Relaxed crystal structures

GdHfF7 (P21), relaxed in r2SCAN+rVV10:
{"group": "P2_1", "cell": {"a": 6.076, "b": 5.675, "c": 8.224, "beta": 102.13}, "sites": [["Gd", "2a", 0.1573, 0, 0.1862], ["Hf", "2a", 0.3102, 0.9889, 0.725], ["F", "2a", 0.0405, 0.1943, 0.7153], ["F", "2a", 0.0555, 0.3229, 0.0302], ["F", "2a", 0.1289, 0.692, 0.7197], ["F", "2a", 0.2473, 0.9998, 0.4779], ["F", "2a", 0.3675, 0.9917, 0.9739], ["F", "2a", 0.4315, 0.2723, 0.2769], ["F", "2a", 0.4653, 0.7508, 0.2633]]}

EuHfF7 (P21), relaxed in r2SCAN+rVV10:
{"group": "P2_1", "cell": {"a": 6.124, "b": 5.694, "c": 8.243, "beta": 102.19}, "sites": [["Eu", "2a", 0.1557, 0, 0.187], ["Hf", "2a", 0.3119, 0.9886, 0.7256], ["F", "2a", 0.0516, 0.3249, 0.033], ["F", "2a", 0.0487, 0.1999, 0.7167], ["F", "2a", 0.125, 0.6967, 0.7146], ["F", "2a", 0.2517, 0.002, 0.4788], ["F", "2a", 0.3668, 0.9908, 0.9736], ["F", "2a", 0.4349, 0.2681, 0.2733], ["F", "2a", 0.4603, 0.7448, 0.2632]]}

CeHfF7 (P21), relaxed in r2SCAN+rVV10:
{"group": "P2_1", "cell": {"a": 6.255, "b": 5.769, "c": 8.423, "beta": 102.04}, "sites": [["Ce", "2a", 0.1603, 0, 0.186], ["Hf", "2a", 0.3088, 0.9893, 0.723], ["F", "2a", 0.0496, 0.1946, 0.7147], ["F", "2a", 0.0668, 0.3355, 0.0318], ["F", "2a", 0.1258, 0.7029, 0.7188], ["F", "2a", 0.2493, 0.9985, 0.4816], ["F", "2a", 0.3638, 0.9865, 0.966], ["F", "2a", 0.4414, 0.2742, 0.2797], ["F", "2a", 0.4746, 0.7489, 0.2627]]}

GdZrF7 (P21), relaxed in r2SCAN+rVV10:
{"group": "P2_1", "cell": {"a": 6.093, "b": 5.69, "c": 8.245, "beta": 102.2}, "sites": [["Gd", "2a", 0.1564, 0, 0.186], ["Zr", "2a", 0.3107, 0.9888, 0.7253], ["F", "2a", 0.0393, 0.1939, 0.7158], ["F", "2a", 0.0537, 0.3218, 0.0303], ["F", "2a", 0.1308, 0.6892, 0.721], ["F", "2a", 0.2457, 1.0003, 0.4773], ["F", "2a", 0.3676, 0.9936, 0.9751], ["F", "2a", 0.4299, 0.2716, 0.277], ["F", "2a", 0.4626, 0.7506, 0.263]]}

CeZrF7 (P21), relaxed in r2SCAN+rVV10:
{"group": "P2_1", "cell": {"a": 6.269, "b": 5.79, "c": 8.445, "beta": 102.11}, "sites": [["Ce", "2a", 0.1593, 0, 0.1859], ["Zr", "2a", 0.3094, -0.0107, 0.7233], ["F", "2a", 0.0486, 0.1946, 0.715], ["F", "2a", 0.065, 0.3336, 0.0316], ["F", "2a", 0.1271, 0.7009, 0.7198], ["F", "2a", 0.2484, 0.9988, 0.481], ["F", "2a", 0.3639, 0.988, 0.9672], ["F", "2a", 0.4398, 0.2735, 0.2796], ["F", "2a", 0.4717, 0.7485, 0.2623]]}

EuHfF7 (P21/m), relaxed in r2SCAN+rVV10:
{"group": "P2_1/m", "cell": {"a": 6.067, "b": 5.863, "c": 8.296, "beta": 103.04}, "sites": [["Eu", "2e", 0.1543, 0.25, 0.1923], ["Hf", "2e", 0.3151, 0.25, 0.7273], ["F", "2a", 0, 0, 0], ["F", "4f", 0.0856, 0.5005, 0.7036], ["F", "2e", 0.2761, 0.25, 0.4815], ["F", "2e", 0.3647, 0.25, 0.9728], ["F", "4f", 0.4394, 0.5166, 0.2581]]}
